Relaxed point defects in BiV3O9 (C2221)

Each is one defect in a periodic cell, named by the atoms that it adds and removes. Nearby atoms may have rearranged, and its site needn't be the most stable one. Unless it was free, the lattice is the bulk crystal's, which may come from another functional.

One interstitial O atom (Bi6O55V18, charge -2), loosely relaxed in r2SCAN:
79
Lattice="-4.4984 -5.8893 7.5213 -4.4984 5.8893 7.5213 -8.9968 0 -7.5213" pbc="T T T"
O -7.681 -0.314 -5.105
Bi -10.037 -0.088 -3.724
V -6.759 0.034 -3.7
O -7.813 0.218 -2.366
O -10.464 0.395 -1.39
O -12.363 -1.472 -0.603
O -9.468 -2.003 -0.468
O -6.326 -1.593 -0.262
O -10.748 4.383 -0.274
V -11.302 -0.136 -0.034
V -2.33 -0.064 -0.047
Bi -7.914 0.032 -0.034
O -6.213 1.428 0.038
O -10.791 -4.372 0.248
V -9.314 -3.542 0.157
V -4.805 -2.13 0.243
O -9.062 2.21 0.151
V -9.228 3.852 0.22
O -3.361 1.281 0.409
O -12.443 1.087 0.565
O -1.4 -0.36 1.33
O -10.328 -0.28 1.334
O -9.037 -3.092 1.876
O -13.466 -1.557 1.87
O -4.558 -1.55 1.89
O -9.012 4.417 1.876
O -7.668 -0.267 2.414
O -5.552 1.098 3.186
O -7.188 -4.326 3.43
O -14.637 1.259 3.378
O -10.353 -4.479 3.466
V -13.198 -2.124 3.518
V -4.252 -2.138 3.522
O -2.721 1.515 3.48
V -8.779 3.864 3.534
O -13.31 -3.764 3.563
V -8.682 -3.534 3.584
O -11.77 1.462 3.64
O -8.916 2.221 3.613
V -15.68 -0.083 3.799
V -6.696 -0.124 3.785
Bi -10.086 0.048 3.777
O -4.477 3.653 3.799
O -11.685 -1.558 4.012
O -2.781 -1.494 4.031
V -4.247 2.025 3.96
O -13.446 3.711 4.047
O -7.266 4.424 4.021
O -8.54 -1.994 4.204
V -13.269 2.062 4.241
O -14.597 -1.4 4.339
O -5.649 -1.466 4.367
O -10.14 4.637 4.356
O -7.542 0.398 5.135
O -8.927 -4.291 5.414
O -4.506 1.548 5.636
O -13.465 1.614 5.848
O -5.827 -5.706 6.143
O -10.22 0.248 6.109
O -12.376 -1.244 6.922
O -7.919 4.51 6.943
V -9.203 -3.834 7.01
O -9.075 -2.181 7.192
O -6.24 -1.531 7.249
V -4.758 2.007 7.316
Bi -7.969 -0.099 7.491
V -11.255 0.039 7.453
O -4.537 3.636 7.487
Bi -16.942 -0.033 7.59
O -4.713 -3.807 7.743
O -9.163 2.12 7.73
V -4.761 -2.156 7.761
O -6.277 1.482 7.804
O -12.149 1.409 7.87
O -10.308 -0.326 8.839
O -7.604 -0.359 9.929
O -8.773 2.1 11.076
Bi -10.061 -0.008 11.2
O -7.692 0.163 12.645

One interstitial V atom (Bi6O54V19, charge +5), loosely relaxed in r2SCAN:
79
Lattice="-4.4984 -5.8893 7.5213 -4.4984 5.8893 7.5213 -8.9968 0 -7.5213" pbc="T T T"
O -7.544 -0.275 -5.219
V -6.585 0.021 -3.905
Bi -10.233 0.058 -3.844
O -8.878 -2.077 -3.417
O -7.591 0.373 -2.6
O -10.223 0.301 -1.328
O -12.467 -1.196 -0.726
O -6.339 -1.737 -0.59
Bi -8.112 -0.383 -0.556
O -9.339 -2.163 -0.356
V -9.256 -3.85 -0.275
O -3.588 -0.884 -0.181
V -11.349 -0.001 -0.059
O -10.477 4.113 -0.132
V -2.28 0.256 0.039
O -10.684 -4.52 0.236
V -4.897 -2.026 0.243
O -12.256 1.428 0.333
V -8.98 3.824 0.414
O -6.002 1.644 0.76
O -8.52 2.13 0.759
O -10.541 -0.375 1.37
O -1.28 -0.027 1.374
O -13.367 -1.55 1.827
O -5.22 -1.754 1.982
V -7.287 1.473 2.004
O -8.721 4.64 1.983
O -7.837 -0.118 2.11
O -9.934 -4.556 3.162
O -5.944 0.819 3.249
O -14.777 1.475 3.321
O -11.853 1.564 3.343
O -8.191 2.274 3.345
O -4.915 3.431 3.286
O -13.559 -3.744 3.517
V -4.377 -2.272 3.45
V -13.239 -2.132 3.463
O -3.051 1.361 3.516
O -2.887 -1.56 3.631
V -8.626 3.986 3.591
O -7.183 -4.49 3.717
O -8.319 -2.025 3.682
Bi -10.424 -0.003 3.664
V -15.639 0.015 3.813
V -6.957 -0.733 3.919
V -4.598 1.916 3.877
V -8.606 -3.73 3.976
O -11.668 -1.702 4.029
V -13.306 2.171 4.023
O -10.177 4.461 4.224
O -14.49 -1.213 4.317
O -7.394 4.697 4.373
O -5.647 -1.622 4.607
O -7.64 0.03 5.163
O -9.127 -4.035 5.639
O -13.405 1.456 5.632
O -4.872 1.87 5.587
O -5.803 -5.667 6.201
O -10.405 0.504 6.156
O -12.257 -1.237 7.022
V -9.149 -3.542 7.325
V -4.767 2.21 7.323
O -9.165 -1.924 7.359
O -6.283 -1.502 7.367
Bi -17.053 0.059 7.513
V -11.241 0.177 7.549
O -4.571 -3.721 7.554
O -8.871 2.326 7.561
O -4.629 3.83 7.571
V -4.744 -2.069 7.694
Bi -7.829 0.125 7.773
O -7.617 -4.074 7.926
O -12.341 1.454 8.132
O -6.118 1.532 8.055
O -10.189 -0.033 8.87
O -7.6 -0.423 10.006
O -8.79 1.963 10.996
Bi -9.856 -0.09 11.265
O -7.722 0.111 12.637

One interstitial V atom (Bi6O54V19, charge +4, atomic moments summing to 0.9 μB), loosely relaxed in r2SCAN:
79
Lattice="-4.4984 -5.8893 7.5213 -4.4984 5.8893 7.5213 -8.9968 0 -7.5213" pbc="T T T"
O -7.55 -0.257 -5.192
V -6.592 0.045 -3.871
Bi -10.223 0.057 -3.847
O -7.592 0.39 -2.556
O -10.206 0.295 -1.318
O -12.443 -1.226 -0.727
O -6.328 -1.683 -0.567
Bi -8.089 -0.304 -0.479
V -9.24 -3.816 -0.275
O -9.284 -2.129 -0.319
O -3.557 -0.89 -0.176
V -11.345 -0.01 -0.065
O -10.558 4.154 -0.105
V -2.26 0.263 0.043
O -10.68 -4.472 0.23
V -4.876 -2.029 0.227
O -12.277 1.412 0.302
V -9.039 3.827 0.418
O -6.009 1.665 0.699
O -8.606 2.16 0.707
O -10.549 -0.361 1.372
O -1.267 -0.029 1.385
O -13.354 -1.552 1.826
O -5.176 -1.795 1.968
V -7.278 1.5 2.007
O -8.767 4.65 1.98
O -7.853 -0.128 2.221
O -9.954 -4.531 3.167
O -4.932 3.405 3.213
O -5.907 0.788 3.259
O -14.78 1.462 3.315
O -11.859 1.564 3.332
O -8.37 2.279 3.343
O -13.513 -3.735 3.526
V -4.361 -2.283 3.458
V -13.2 -2.122 3.467
O -3.038 1.367 3.539
O -2.871 -1.559 3.645
V -8.655 3.969 3.585
O -7.185 -4.515 3.693
O -8.323 -2.048 3.746
Bi -10.374 0.04 3.66
V -15.635 -0.006 3.81
V -6.962 -0.716 3.928
V -4.603 1.911 3.858
V -8.603 -3.747 3.99
O -11.631 -1.674 4.015
V -13.314 2.177 4.001
O -13.394 3.818 4.045
O -14.46 -1.21 4.319
O -10.187 4.504 4.255
O -7.347 4.626 4.327
O -5.64 -1.633 4.588
O -7.638 0.042 5.187
O -9.109 -4.101 5.643
O -13.409 1.501 5.624
O -4.891 1.94 5.573
O -10.425 0.484 6.141
O -5.796 -5.667 6.196
O -12.285 -1.244 7.025
V -9.144 -3.551 7.315
O -9.164 -1.928 7.306
V -4.781 2.216 7.314
O -6.272 -1.503 7.365
Bi -16.986 0.009 7.532
V -11.26 0.146 7.535
O -8.876 2.318 7.5
O -4.572 -3.729 7.57
O -4.632 3.829 7.609
V -4.735 -2.08 7.696
Bi -7.841 0.104 7.754
O -7.609 -4.08 7.936
O -6.132 1.525 8.036
O -12.34 1.444 8.118
O -10.206 -0.06 8.861
O -7.581 -0.453 10.001
O -8.772 1.953 11.021
Bi -9.895 -0.122 11.263
O -7.705 0.072 12.644

O in place of one V atom (Bi6O55V17, charge -3), loosely relaxed in r2SCAN:
78
Lattice="-4.4984 -5.8893 7.5213 -4.4984 5.8893 7.5213 -8.9968 0 -7.5213" pbc="T T T"
O -7.821 -0.299 -5.135
V -6.728 -0.056 -3.858
Bi -10.063 -0.072 -3.661
O -7.642 0.011 -2.427
O -10.46 0.193 -1.378
O -6.252 -1.492 -0.388
O -9.328 -2.021 -0.125
O -12.363 -1.332 -0.139
Bi -7.934 0.047 -0.086
V -2.318 0.014 -0.073
V -9.25 3.736 -0.128
O -10.787 4.426 -0.083
O -10.835 -4.314 0.127
V -9.281 -3.654 0.126
V -11.294 0.02 0.108
O -6.307 1.546 0.096
O -9.32 2.088 0.061
O -3.44 1.27 0.358
O -12.35 1.366 0.546
O -13.659 -3.791 0.565
V -13.801 -2.122 0.654
O -1.501 -0.346 1.345
O -8.406 4.329 1.363
O -10.288 -0.135 1.461
O -8.514 -3.939 1.653
O -4.427 -2.025 1.714
O -7.494 -0.276 2.198
O -13.758 -1.569 2.281
V -8.545 3.819 3.042
O -5.602 1.439 3.09
O -8.714 2.183 3.141
O -10.351 -4.51 3.347
V -8.686 -3.686 3.521
V -4.238 -2.152 3.452
O -8.708 -2.042 3.622
V -6.655 0.088 3.597
O -2.759 1.433 3.607
O -11.611 -1.534 3.73
O -11.686 1.566 3.693
O -7.168 -4.36 3.828
O -13.23 -3.779 3.85
Bi -10.058 0.028 3.823
O -14.462 1.022 3.785
O -10.023 4.545 3.762
O -4.418 -3.726 3.894
V -15.736 -0.207 3.878
O -7.167 4.372 3.851
V -13.185 -2.148 4.025
O -2.749 -1.546 3.954
V -4.257 2.084 4.049
O -4.306 3.73 3.991
O -5.556 -1.197 4.137
O -13.493 3.594 4.216
O -14.994 -1.672 4.372
V -13.134 1.996 4.454
O -7.676 0.329 4.898
O -9.127 -3.849 5.456
O -4.704 1.514 5.652
O -12.972 -1.834 5.881
O -5.755 -5.558 6.153
O -12.961 1.6 6.158
O -10.097 -0.132 6.316
O -7.872 4.653 6.788
O -9.053 2.224 6.94
V -9.296 -3.703 7.126
V -4.788 2.14 7.323
O -4.639 3.791 7.299
O -6.197 -1.58 7.433
O -10.959 0.089 7.483
V -9.23 3.747 7.488
Bi -8.128 -0.069 7.559
Bi -17.012 0.052 7.552
O -9.026 -2.162 7.709
O -6.212 1.672 8.01
O -10.065 0.241 8.648
O -7.694 -0.18 9.975
Bi -9.99 0.035 11.313
O -7.767 0.167 12.691

V in place of one O atom (Bi6O53V19, charge -1), loosely relaxed in r2SCAN:
78
Lattice="-4.4984 -5.8893 7.5213 -4.4984 5.8893 7.5213 -8.9968 0 -7.5213" pbc="T T T"
O -7.591 -0.324 -5.119
Bi -10.084 0.054 -3.802
V -6.676 0.064 -3.77
O -7.641 0.347 -2.41
O -10.328 0.164 -1.453
V -9.229 -3.813 -0.298
O -9.08 -2.157 -0.294
O -12.265 -1.547 -0.347
O -6.229 -1.531 -0.263
O -10.692 4.413 -0.329
V -11.2 -0.169 -0.048
Bi -7.92 -0.006 -0.028
V -2.321 0.066 0.009
O -9.114 2.146 0.042
V -9.211 3.794 0.151
O -10.732 -4.334 0.277
V -4.728 -2.08 0.281
O -6.245 1.556 0.285
O -13.679 -3.849 0.408
O -12.229 1.219 0.404
V -13.671 -2.19 0.549
O -3.385 1.375 0.585
O -10.142 -0.278 1.3
O -1.407 -0.325 1.357
O -8.962 4.333 1.818
O -4.54 -1.556 1.944
V -13.496 1.032 1.88
O -7.696 -0.264 2.462
O -11.989 1.32 3.091
O -10.11 -4.517 3.177
V -13.323 -2.187 3.205
O -5.638 1.314 3.22
O -13.316 -3.846 3.346
O -11.783 -1.515 3.402
O -14.759 1.221 3.361
O -7.25 -4.336 3.483
O -2.765 1.55 3.488
V -8.77 3.809 3.48
V -4.284 -2.099 3.609
Bi -10.079 -0.041 3.563
O -8.972 2.172 3.569
O -4.381 -3.747 3.717
V -6.697 0.014 3.809
O -13.436 3.828 3.882
V -8.742 -3.762 4.006
O -8.895 -2.111 3.981
V -13.299 2.191 3.994
O -7.27 4.359 4.024
O -14.728 -1.552 4.11
O -2.8 -1.482 4.086
V -4.267 2.073 4.063
O -4.421 3.727 4.053
O -10.123 4.631 4.291
O -5.682 -1.332 4.396
O -7.608 0.377 5.153
O -8.999 -4.364 5.643
O -13.51 1.417 5.627
O -4.484 1.416 5.66
O -10.39 0.386 6.123
O -5.857 -5.545 6.167
O -12.307 -1.329 6.893
O -7.872 4.634 6.995
V -9.253 -3.759 7.279
O -9.099 -2.107 7.299
V -4.693 2.19 7.292
O -4.551 3.827 7.404
V -11.294 0.022 7.47
Bi -16.906 0.056 7.558
Bi -7.916 -0.041 7.72
O -9.022 2.173 7.715
O -6.214 -1.516 7.876
O -12.355 1.319 8.065
O -6.006 1.323 8.196
O -10.291 -0.256 8.814
O -7.846 -0.283 9.979
V -6.791 -0.169 11.327
Bi -10.072 -0.007 11.315
O -7.673 0.153 12.73
